Relaxed structures from a DFT study of SiH2(NHtBu)2 adsorbed on bare anatase TiO2(101)

They can include metastable forms and reference structures, such as a clean host or a free molecule. Learned potentials proposed many of the starting structures, and made any amorphous part.

A slab (C8H22N2O160SiTi80), relaxed in r2SCAN+rVV10 with the first 60 atoms held:
273
Lattice="15.2732 0 0 -6.3596 12.6643 0 0 0 37" pbc="T T F"
O 1.022 1.132 5
O 8.659 1.132 5
O -1.777 3.665 5
O 5.859 3.665 5
O 3.06 6.198 5
O 10.697 6.198 5
O 0.261 8.731 5
O 7.897 8.731 5
O -2.538 11.264 5
O 5.098 11.264 5
O 3.832 1.424 5.66
O 11.469 1.424 5.66
O 1.033 3.957 5.66
O 8.669 3.957 5.66
O -1.767 6.49 5.66
O 5.87 6.49 5.66
O 3.071 9.023 5.66
O 10.707 9.023 5.66
O 0.272 11.556 5.66
O 7.908 11.556 5.66
Ti 2.092 2.314 5.878
Ti 9.729 2.314 5.878
Ti -0.707 4.847 5.878
Ti 6.929 4.847 5.878
Ti -3.506 7.38 5.878
Ti 4.13 7.38 5.878
Ti 1.331 9.913 5.878
Ti 8.968 9.913 5.878
Ti -1.468 12.445 5.878
Ti 6.168 12.445 5.878
Ti 0.23 0.257 6.408
Ti 7.866 0.257 6.408
O 6.208 1.238 6.402
O 13.845 1.238 6.402
Ti 5.067 2.79 6.408
Ti 12.704 2.79 6.408
O 3.409 3.77 6.402
O 11.046 3.77 6.402
Ti 2.268 5.323 6.408
Ti 9.905 5.323 6.408
O 0.61 6.303 6.402
O 8.247 6.303 6.402
Ti -0.531 7.856 6.408
Ti 7.105 7.856 6.408
O -2.189 8.836 6.402
O 5.447 8.836 6.402
Ti -3.331 10.389 6.408
Ti 4.306 10.389 6.408
O -4.988 11.369 6.402
O 2.648 11.369 6.402
O 1.455 1.611 7.378
O 9.092 1.611 7.378
O -1.344 4.144 7.378
O 6.293 4.144 7.378
O 3.494 6.676 7.378
O 11.13 6.676 7.378
O 0.694 9.209 7.378
O 8.331 9.209 7.378
O -2.105 11.742 7.378
O 5.532 11.742 7.378
O 4.784 2.472 8.448
O 12.419 2.473 8.447
O 1.987 5.008 8.448
O 9.619 5.006 8.447
O -0.814 7.542 8.449
O 6.819 7.539 8.448
O -3.614 10.075 8.448
O 8.858 12.606 8.445
O 4.014 10.07 8.461
O 1.221 12.598 8.461
Ti 1.12 1.235 9.319
Ti 8.744 1.223 9.32
Ti -1.684 3.768 9.32
Ti 5.959 3.77 9.321
Ti 3.159 6.307 9.319
Ti 10.79 6.303 9.32
Ti 0.361 8.839 9.319
Ti 7.989 8.839 9.321
Ti -2.437 11.369 9.319
Ti 5.178 11.357 9.321
O 2.787 0.266 9.383
O 10.415 0.261 9.389
O -0.013 2.8 9.383
O 7.621 2.796 9.386
O 4.823 5.333 9.384
O 12.459 5.333 9.383
O 2.023 7.866 9.389
O 9.658 7.866 9.384
O -0.774 10.397 9.389
O 6.855 10.397 9.385
O 5.192 0.11 9.93
O 12.824 0.112 9.919
O 2.393 2.645 9.925
O 10.028 2.643 9.918
O -0.407 5.18 9.917
O 7.23 5.176 9.927
O -3.207 7.712 9.917
O 4.429 7.711 9.931
O 1.628 10.24 9.946
O 9.264 10.246 9.918
Ti 4.048 1.663 9.984
Ti 11.681 1.659 9.985
Ti 1.245 4.195 9.982
Ti 8.89 4.187 9.986
Ti -1.555 6.726 9.982
Ti 6.088 6.725 9.987
Ti -4.356 9.261 9.981
Ti 3.282 9.255 10.025
Ti 0.483 11.788 10.024
Ti 8.115 11.798 9.982
O 0.403 0.448 10.839
O 5.242 2.982 10.843
O 12.874 2.982 10.841
O 2.443 5.524 10.847
O 10.079 5.514 10.841
O -0.354 8.051 10.848
O 7.275 8.051 10.844
O -3.149 10.582 10.846
O 8.036 0.448 10.856
O 4.477 10.578 10.857
O 3.775 1.341 11.95
O 0.964 3.891 11.939
O -1.832 6.418 11.944
O 10.642 8.95 11.939
O 7.838 11.481 11.948
O 11.399 1.347 11.952
O 8.608 3.876 11.951
O 5.794 6.42 11.953
O 2.999 8.935 11.992
O 0.194 11.473 11.991
Ti 0.122 0.132 12.803
Ti 7.743 0.115 12.818
Ti 4.967 2.669 12.808
Ti 12.588 2.665 12.807
Ti 2.17 5.215 12.797
Ti 9.791 5.203 12.807
Ti -0.625 7.749 12.792
Ti 6.988 7.743 12.81
Ti -3.426 10.274 12.796
Ti 4.176 10.252 12.819
O 6.614 1.68 12.885
O 14.247 1.684 12.861
O 3.819 4.225 12.867
O 11.45 4.22 12.868
O 1.02 6.755 12.893
O 8.648 6.753 12.86
O -1.78 9.287 12.892
O 5.845 9.285 12.883
O -4.577 11.819 12.866
O 3.049 11.813 12.883
O 1.385 1.536 13.384
O 9.022 1.53 13.413
Ti 0.245 3.09 13.447
O -1.418 4.066 13.399
O 6.229 4.063 13.396
O 11.057 6.599 13.4
Ti 9.914 8.159 13.449
O 0.621 9.127 13.442
O 8.255 9.135 13.399
O 5.458 11.666 13.414
Ti 3.05 0.568 13.469
Ti 10.683 0.558 13.477
Ti 7.899 3.084 13.476
Ti -2.553 5.626 13.456
Ti 5.097 5.621 13.475
O 3.419 6.592 13.46
Ti 7.115 10.703 13.472
O -2.181 11.658 13.455
Ti 2.281 8.149 13.577
Ti -0.518 10.681 13.574
O 4.222 1.866 14.346
O 11.857 1.863 14.348
O 1.426 4.38 14.331
O 9.064 4.397 14.347
O -1.375 6.924 14.335
O 6.27 6.925 14.35
O -4.184 9.456 14.331
O 8.298 11.997 14.343
O 3.466 9.471 14.38
O 0.678 11.992 14.378
O 2.68 0.234 15.409
O 10.351 0.196 15.424
O -0.084 2.719 15.39
O 7.562 2.733 15.421
O 4.807 5.223 15.414
O 12.4 5.268 15.41
O 9.584 7.791 15.393
O 6.799 10.327 15.419
O 1.942 7.822 15.501
O -0.811 10.31 15.5
Ti 1.149 4.098 16.322
Ti -1.619 6.652 16.319
Ti -4.436 9.152 16.321
O 5.607 0.582 16.375
O 13.231 0.579 16.39
Ti 3.948 1.542 16.388
Ti 11.574 1.559 16.391
O 2.805 3.092 16.402
O 10.455 3.123 16.396
Ti 8.791 4.087 16.392
O 0.016 5.646 16.389
O 7.651 5.637 16.401
Ti 5.989 6.618 16.39
O -2.786 8.18 16.388
O 4.86 8.168 16.383
Ti 3.178 9.134 16.405
O 9.666 10.705 16.39
Ti 0.37 11.671 16.402
Ti 8.01 11.684 16.389
O 2.035 10.69 16.467
Ti -0.722 2.039 16.898
Ti 6.933 2.019 16.916
Ti 4.141 4.534 16.901
Ti 11.78 4.588 16.921
Ti 8.966 7.099 16.904
Ti 6.155 9.624 16.915
Ti -4.307 12.171 16.894
Ti 3.36 12.154 16.924
O 2.405 5.446 17.043
O -3.224 10.536 17.042
O 0.329 0.393 17.147
O 7.985 0.394 17.144
O 12.819 2.929 17.146
O 10.032 5.459 17.146
Ti 1.344 7.062 17.098
O -0.401 8 17.12
Ti -1.51 9.641 17.097
O 4.434 10.52 17.142
O 5.182 2.903 17.16
O 7.226 7.979 17.151
O 3.16 0.647 17.794
O 10.785 0.684 17.802
O 0.339 3.236 17.762
O 7.999 3.211 17.798
O 5.173 5.746 17.795
O -2.408 5.781 17.789
O 10.059 8.269 17.765
O 7.228 10.809 17.8
O 2.505 8.25 17.857
O -0.443 10.915 17.855
H -0.222 6.028 19.07
H -2.382 7.982 19.072
N 0.523 6.686 19.314
N -1.801 8.789 19.314
H 1.588 4.17 19.354
H 3.018 5.246 19.355
H 0.8 9.328 19.409
H -4.41 9.601 19.356
H -3.481 11.13 19.354
Si -0.146 8.282 19.805
C 2.176 4.875 19.939
C -3.766 10.257 19.94
H 2.91 7.514 20.236
H -1.213 11.248 20.233
C 1.337 6.044 20.45
C -2.519 9.537 20.45
H 2.583 4.346 20.803
H -4.332 10.61 20.804
C 2.31 7.071 21.033
C -1.593 10.608 21.031
H -0.251 4.708 21.065
H -3.69 7.825 21.069
H -0.196 8.227 21.275
C 0.37 5.495 21.502
C -2.969 8.522 21.504
H 1.82 7.867 21.593
H -0.751 10.2 21.59
H 2.984 6.558 21.72
H -2.17 11.228 21.719
H -0.282 6.266 21.91
H -2.136 7.951 21.913
H 0.931 5.058 22.329
H -3.46 9.039 22.33

A slab (C8H22N2O160SiTi80), relaxed in r2SCAN+rVV10 with the first 60 atoms held:
273
Lattice="15.2732 0 0 -6.3596 12.6643 0 0 0 37" pbc="T T F"
O 1.022 1.132 5
O 8.659 1.132 5
O -1.777 3.665 5
O 5.859 3.665 5
O 3.06 6.198 5
O 10.697 6.198 5
O 0.261 8.731 5
O 7.897 8.731 5
O -2.538 11.264 5
O 5.098 11.264 5
O 3.832 1.424 5.66
O 11.469 1.424 5.66
O 1.033 3.957 5.66
O 8.669 3.957 5.66
O -1.767 6.49 5.66
O 5.87 6.49 5.66
O 3.071 9.023 5.66
O 10.707 9.023 5.66
O 0.272 11.556 5.66
O 7.908 11.556 5.66
Ti 2.092 2.314 5.878
Ti 9.729 2.314 5.878
Ti -0.707 4.847 5.878
Ti 6.929 4.847 5.878
Ti -3.506 7.38 5.878
Ti 4.13 7.38 5.878
Ti 1.331 9.913 5.878
Ti 8.968 9.913 5.878
Ti -1.468 12.445 5.878
Ti 6.168 12.445 5.878
Ti 0.23 0.257 6.408
Ti 7.866 0.257 6.408
O 6.208 1.238 6.402
O 13.845 1.238 6.402
Ti 5.067 2.79 6.408
Ti 12.704 2.79 6.408
O 3.409 3.77 6.402
O 11.046 3.77 6.402
Ti 2.268 5.323 6.408
Ti 9.905 5.323 6.408
O 0.61 6.303 6.402
O 8.247 6.303 6.402
Ti -0.531 7.856 6.408
Ti 7.105 7.856 6.408
O -2.189 8.836 6.402
O 5.447 8.836 6.402
Ti -3.331 10.389 6.408
Ti 4.306 10.389 6.408
O -4.988 11.369 6.402
O 2.648 11.369 6.402
O 1.455 1.611 7.378
O 9.092 1.611 7.378
O -1.344 4.144 7.378
O 6.293 4.144 7.378
O 3.494 6.676 7.378
O 11.13 6.676 7.378
O 0.694 9.209 7.378
O 8.331 9.209 7.378
O -2.105 11.742 7.378
O 5.532 11.742 7.378
O 12.418 2.473 8.45
O 1.983 5.005 8.449
O 9.618 5.005 8.45
O -0.815 7.538 8.448
O 6.82 7.538 8.448
O -3.615 10.073 8.447
O 4.021 10.072 8.449
O 1.222 12.604 8.45
O 8.858 12.605 8.449
O 4.781 2.472 8.452
Ti 1.116 1.235 9.322
Ti 8.752 1.236 9.321
Ti -1.683 3.768 9.322
Ti 5.95 3.764 9.32
Ti 3.155 6.3 9.322
Ti 10.79 6.299 9.322
Ti 0.357 8.834 9.321
Ti 7.99 8.835 9.321
Ti -2.442 11.368 9.32
Ti 5.192 11.368 9.322
O 2.783 0.265 9.386
O 10.419 0.266 9.385
O -0.016 2.798 9.385
O 7.619 2.798 9.386
O 4.821 5.33 9.386
O 12.457 5.33 9.385
O 2.023 7.864 9.385
O 9.658 7.864 9.384
O -0.776 10.397 9.385
O 6.859 10.398 9.385
O 5.19 0.111 9.925
O 12.826 0.113 9.925
O 2.39 2.644 9.926
O 10.026 2.644 9.925
O -0.408 5.177 9.923
O 7.228 5.177 9.925
O -3.207 7.71 9.92
O 4.43 7.709 9.923
O 1.63 10.242 9.926
O 9.266 10.244 9.922
Ti 4.043 1.658 9.998
Ti 11.682 1.662 9.989
Ti 1.246 4.194 9.988
Ti 8.881 4.195 9.991
Ti -1.553 6.727 9.985
Ti 6.086 6.725 9.988
Ti -4.353 9.258 9.983
Ti 3.287 9.259 9.989
Ti 0.486 11.791 9.989
Ti 8.122 11.793 9.989
O 0.402 0.449 10.846
O 8.038 0.45 10.847
O 5.238 2.98 10.849
O 12.876 2.982 10.847
O 2.44 5.514 10.846
O 10.076 5.512 10.846
O -0.359 8.046 10.844
O 7.276 8.048 10.845
O -3.157 10.581 10.844
O 4.478 10.582 10.847
O 10.638 8.944 11.944
O 3.759 1.338 11.962
O 11.396 1.346 11.955
O 0.962 3.876 11.953
O 8.597 3.876 11.959
O -1.837 6.41 11.951
O 5.799 6.411 11.953
O 3.005 8.943 11.954
O 0.199 11.478 11.954
O 7.837 11.479 11.953
Ti 0.118 0.135 12.812
Ti 7.753 0.137 12.809
Ti 4.95 2.66 12.807
Ti 12.591 2.666 12.812
Ti 2.157 5.197 12.81
Ti 9.791 5.194 12.813
Ti -0.64 7.729 12.808
Ti 6.99 7.733 12.81
Ti -3.439 10.269 12.801
Ti 4.193 10.267 12.812
O 6.609 1.684 12.879
O 14.246 1.683 12.875
O 3.811 4.214 12.877
O 11.446 4.214 12.876
O 1.013 6.747 12.874
O 8.647 6.747 12.868
O -1.786 9.281 12.872
O 5.848 9.283 12.876
O -4.586 11.814 12.875
O 3.049 11.816 12.877
O 1.379 1.528 13.42
O 9.014 1.529 13.421
O -1.42 4.062 13.414
O 6.216 4.061 13.42
O 3.419 6.593 13.413
O 11.055 6.593 13.408
O 0.624 9.126 13.403
O 8.255 9.129 13.407
O -2.182 11.655 13.43
O 5.456 11.662 13.415
Ti 3.04 0.551 13.506
Ti 10.682 0.56 13.48
Ti 0.247 3.093 13.479
Ti 7.881 3.094 13.489
Ti -2.551 5.626 13.475
Ti 5.088 5.622 13.479
Ti 2.289 8.156 13.478
Ti 9.919 8.152 13.461
Ti -0.512 10.685 13.478
Ti 7.123 10.692 13.478
O 4.219 1.855 14.35
O 1.417 4.39 14.348
O -1.377 6.918 14.347
O 6.26 6.922 14.35
O -4.181 9.451 14.336
O 0.656 11.989 14.35
O 11.854 1.857 14.352
O 9.055 4.389 14.355
O 3.458 9.454 14.351
O 8.296 11.988 14.35
O 2.698 0.189 15.445
O 10.348 0.185 15.424
O -0.092 2.72 15.424
O 7.546 2.719 15.437
O 4.747 5.261 15.423
O 12.383 5.251 15.422
O 1.95 7.784 15.423
O 9.586 7.784 15.403
O -0.817 10.289 15.418
O 6.79 10.318 15.422
Ti -4.452 9.16 16.349
O 5.594 0.563 16.398
O 13.23 0.564 16.393
Ti 11.573 1.542 16.395
Ti 3.93 1.552 16.371
O 2.796 3.11 16.379
O 10.429 3.096 16.4
Ti 1.135 4.076 16.391
Ti 8.769 4.075 16.401
O -0.003 5.627 16.388
O 7.635 5.631 16.395
Ti -1.663 6.605 16.39
Ti 5.978 6.611 16.393
O -2.797 8.156 16.381
O 4.837 8.163 16.395
Ti 3.177 9.142 16.393
O 2.036 10.693 16.397
O 9.679 10.705 16.393
Ti 0.379 11.68 16.374
Ti 8.02 11.677 16.394
Ti -0.728 2.02 16.924
Ti 6.904 2.019 16.941
Ti 4.112 4.555 16.921
Ti 11.744 4.55 16.92
Ti 1.316 7.08 16.923
Ti 8.959 7.093 16.909
Ti -1.475 9.601 16.919
Ti 6.155 9.618 16.921
Ti 3.352 12.147 16.923
Ti -4.287 12.156 16.99
O 7.972 0.371 17.142
O 5.171 2.919 17.135
O 12.804 2.907 17.15
O 10.009 5.445 17.148
O 7.215 7.976 17.142
O -3.194 10.515 17.066
O 4.412 10.505 17.147
O 0.326 0.381 17.155
O 2.369 5.441 17.154
O -0.425 7.96 17.157
O 3.149 0.724 17.797
O 10.78 0.667 17.803
O 0.345 3.203 17.801
O 7.981 3.204 17.814
O -2.455 5.731 17.802
O 5.185 5.738 17.801
O 2.383 8.267 17.801
O 10.029 8.286 17.771
O -0.424 10.815 17.794
O 7.225 10.8 17.8
H -3.127 8.887 19.097
H -4.445 11.384 19.12
H -1.955 11.902 19.146
H 6.243 0.651 19.217
H -2.174 7.593 19.823
H 5.054 1.777 19.92
C -2.531 8.613 19.974
H -1.675 9.284 20.067
N -2.215 11.949 20.121
C 5.822 1.038 20.154
H 10.084 7.983 20.188
H 0.324 11.081 20.252
Si -3.796 11.469 20.499
H 6.629 1.517 20.712
H 11.043 6.679 20.913
C -1.14 12.527 20.935
C 10.684 7.701 21.053
C -3.418 8.672 21.22
C -0.048 11.484 21.196
H -4.617 12.437 21.265
N -3.947 10.033 21.407
H 0.79 11.922 21.745
H -0.449 10.658 21.787
H 10.048 7.717 21.943
H 3.903 1.139 22.096
H -4.677 10.052 22.108
C 4.65 0.36 22.259
H -2.212 7.26 22.353
C -2.595 8.279 22.45
H -1.752 8.958 22.579
H -2.177 12.204 22.81
H 5.447 0.77 22.882
H -3.212 8.326 23.351

A slab (C8H22N2O160SiTi80), relaxed in r2SCAN+rVV10 with the first 60 atoms held:
273
Lattice="15.2732 0 0 -6.3596 12.6643 0 0 0 37" pbc="T T F"
O 1.022 1.132 5
O 8.659 1.132 5
O -1.777 3.665 5
O 5.859 3.665 5
O 3.06 6.198 5
O 10.697 6.198 5
O 0.261 8.731 5
O 7.897 8.731 5
O -2.538 11.264 5
O 5.098 11.264 5
O 3.832 1.424 5.66
O 11.469 1.424 5.66
O 1.033 3.957 5.66
O 8.669 3.957 5.66
O -1.767 6.49 5.66
O 5.87 6.49 5.66
O 3.071 9.023 5.66
O 10.707 9.023 5.66
O 0.272 11.556 5.66
O 7.908 11.556 5.66
Ti 2.092 2.314 5.878
Ti 9.729 2.314 5.878
Ti -0.707 4.847 5.878
Ti 6.929 4.847 5.878
Ti -3.506 7.38 5.878
Ti 4.13 7.38 5.878
Ti 1.331 9.913 5.878
Ti 8.968 9.913 5.878
Ti -1.468 12.445 5.878
Ti 6.168 12.445 5.878
Ti 0.23 0.257 6.408
Ti 7.866 0.257 6.408
O 6.208 1.238 6.402
O 13.845 1.238 6.402
Ti 5.067 2.79 6.408
Ti 12.704 2.79 6.408
O 3.409 3.77 6.402
O 11.046 3.77 6.402
Ti 2.268 5.323 6.408
Ti 9.905 5.323 6.408
O 0.61 6.303 6.402
O 8.247 6.303 6.402
Ti -0.531 7.856 6.408
Ti 7.105 7.856 6.408
O -2.189 8.836 6.402
O 5.447 8.836 6.402
Ti -3.331 10.389 6.408
Ti 4.306 10.389 6.408
O -4.988 11.369 6.402
O 2.648 11.369 6.402
O 1.455 1.611 7.378
O 9.092 1.611 7.378
O -1.344 4.144 7.378
O 6.293 4.144 7.378
O 3.494 6.676 7.378
O 11.13 6.676 7.378
O 0.694 9.209 7.378
O 8.331 9.209 7.378
O -2.105 11.742 7.378
O 5.532 11.742 7.378
O 4.779 2.473 8.449
O 12.419 2.472 8.45
O 9.616 5.004 8.445
O 6.819 7.537 8.45
O 4.019 10.071 8.449
O 1.221 12.602 8.449
O 1.981 5.004 8.451
O -0.819 7.537 8.452
O -3.617 10.069 8.452
O 8.858 12.603 8.451
Ti 1.112 1.232 9.319
Ti 8.754 1.227 9.317
Ti -1.682 3.768 9.316
Ti 5.943 3.769 9.318
Ti 3.146 6.299 9.319
Ti 10.799 6.309 9.298
Ti 0.35 8.831 9.319
Ti 7.99 8.831 9.317
Ti -2.449 11.363 9.319
Ti 5.193 11.36 9.318
O 2.777 0.259 9.395
O 10.414 0.257 9.396
O -0.021 2.792 9.396
O 7.614 2.792 9.389
O 4.813 5.324 9.396
O 12.451 5.325 9.395
O 2.014 7.858 9.394
O 9.653 7.856 9.397
O -0.784 10.39 9.395
O 6.855 10.39 9.395
O 5.189 0.11 9.918
O 12.826 0.11 9.921
O 2.39 2.643 9.923
O 10.026 2.642 9.916
O -0.41 5.176 9.922
O 7.225 5.176 9.919
O -3.21 7.707 9.921
O 4.426 7.709 9.918
O 1.627 10.242 9.921
O 9.266 10.241 9.921
Ti 4.04 1.654 9.983
Ti 11.679 1.654 9.981
Ti 1.244 4.187 9.989
Ti 8.867 4.177 9.964
Ti -1.554 6.72 9.992
Ti 6.076 6.723 9.984
Ti -4.358 9.257 9.992
Ti 3.278 9.255 9.983
Ti 0.479 11.787 9.982
Ti 8.119 11.788 9.989
O 10.074 5.507 10.842
O 0.398 0.443 10.855
O 8.031 0.446 10.854
O 5.236 2.975 10.854
O 12.873 2.977 10.855
O 2.431 5.512 10.856
O -0.366 8.042 10.857
O 7.27 8.042 10.854
O -3.164 10.575 10.857
O 4.476 10.569 10.852
O 3.754 1.332 11.955
O 11.387 1.341 11.952
O 0.951 3.869 11.959
O 8.587 3.862 11.955
O -1.847 6.398 11.961
O 5.789 6.4 11.955
O 2.989 8.932 11.953
O 10.626 8.934 11.96
O 0.188 11.469 11.955
O 7.832 11.463 11.957
Ti 9.819 5.226 12.718
Ti 0.107 0.125 12.799
Ti 7.754 0.107 12.795
Ti 4.924 2.668 12.796
Ti 12.593 2.667 12.784
Ti 2.135 5.195 12.802
Ti -0.657 7.723 12.802
Ti 6.991 7.721 12.792
Ti 4.196 10.242 12.793
Ti -3.455 10.256 12.801
O 6.599 1.671 12.896
O 14.228 1.662 12.896
O 3.792 4.199 12.887
O 11.429 4.197 12.893
O 0.99 6.728 12.9
O 8.634 6.729 12.884
O -1.807 9.262 12.901
O 5.829 9.255 12.901
O -4.604 11.794 12.901
O 3.036 11.798 12.882
O 1.371 1.517 13.411
O 9.004 1.518 13.428
Ti 7.844 3.051 13.429
O -1.429 4.049 13.416
O 6.207 4.049 13.421
O 3.407 6.585 13.413
O 11.046 6.585 13.409
O 0.607 9.117 13.41
O 8.244 9.114 13.413
O -2.19 11.65 13.419
O 5.449 11.648 13.399
Ti 3.033 0.542 13.469
Ti 10.674 0.536 13.451
Ti 0.24 3.074 13.477
Ti -2.555 5.61 13.484
Ti 5.067 5.617 13.468
Ti 2.271 8.148 13.47
Ti 9.908 8.151 13.481
Ti -0.528 10.675 13.468
Ti 7.116 10.678 13.475
O 4.192 1.846 14.363
O 11.836 1.832 14.374
O 1.403 4.363 14.372
O 9.054 4.401 14.359
O -1.403 6.9 14.375
O 6.247 6.886 14.37
O -4.201 9.431 14.373
O 3.434 9.434 14.364
O 0.651 11.959 14.363
O 8.273 11.966 14.371
O 10.335 0.14 15.401
O 2.689 0.171 15.429
O -0.115 2.688 15.426
O 4.717 5.218 15.419
O 12.361 5.216 15.433
O 1.92 7.759 15.425
O 9.55 7.756 15.43
O -0.867 10.293 15.43
O 6.765 10.288 15.423
O 7.543 2.729 15.47
Ti 8.829 4.143 16.159
Ti 11.572 1.528 16.317
Ti 5.948 6.577 16.349
O 13.185 0.515 16.45
O 5.615 0.579 16.358
Ti 3.873 1.537 16.362
O 10.377 3.046 16.425
O 2.772 3.054 16.446
Ti 1.09 4.063 16.372
O -0.044 5.59 16.438
Ti -1.697 6.589 16.374
O -2.838 8.127 16.437
O 4.792 8.116 16.426
Ti -4.489 9.115 16.369
Ti 3.163 9.082 16.361
O 1.999 10.666 16.421
O 9.64 10.656 16.439
Ti 0.366 11.615 16.364
Ti 7.992 11.642 16.369
O 7.585 5.554 16.472
Ti 6.822 1.937 16.872
Ti -0.737 1.984 16.925
Ti 4.076 4.544 16.921
Ti 11.742 4.519 16.937
Ti 1.282 7.065 16.925
Ti 8.917 7.077 16.937
Ti -1.515 9.592 16.925
Ti 6.135 9.591 16.92
Ti -4.304 12.12 16.924
Ti 3.336 12.084 16.868
O 0.316 0.346 17.13
O 12.77 2.865 17.133
O 2.343 5.415 17.126
O 9.975 5.405 17.111
O 7.174 7.936 17.126
O -0.456 7.952 17.137
O -3.249 10.48 17.13
O 4.383 10.477 17.126
O 7.938 0.352 17.206
O 5.183 2.884 17.173
O 3.145 0.627 17.799
O 10.704 0.63 17.814
O 0.307 3.17 17.807
O -2.495 5.702 17.817
O 5.136 5.706 17.804
O 2.353 8.234 17.805
O 9.986 8.227 17.816
O -0.452 10.792 17.803
O 7.187 10.758 17.809
O 8.034 3.109 18
H 9.736 1.09 18.983
H 10.405 3.485 19.099
Si 8.972 3.209 19.314
H 7.027 6.1 19.276
H 6.039 3.821 19.448
H 8.188 0.944 19.51
N 9.063 1.415 19.751
H 4.208 11.844 20.045
C 7.034 6.184 20.362
H 11.61 1.426 20.549
C 6.095 3.864 20.535
H 2.515 11.523 20.485
N 8.512 4.249 20.556
H 6.085 6.634 20.657
H 7.844 6.851 20.67
C 3.441 12.009 20.805
H 6.244 2.857 20.937
H 5.133 4.227 20.899
H 9.278 4.837 20.864
C 7.209 4.8 20.989
C 9.586 0.836 21.051
C 10.906 1.522 21.377
H 10.762 2.58 21.601
H 3.768 11.526 21.727
H 7.602 0.58 21.887
C 8.547 1.068 22.137
H 11.347 1.05 22.256
H 8.369 2.134 22.278
C 7.212 4.919 22.513
H 6.287 5.383 22.857
H 8.046 5.54 22.851
H 7.3 3.939 22.986
H 8.902 0.647 23.078
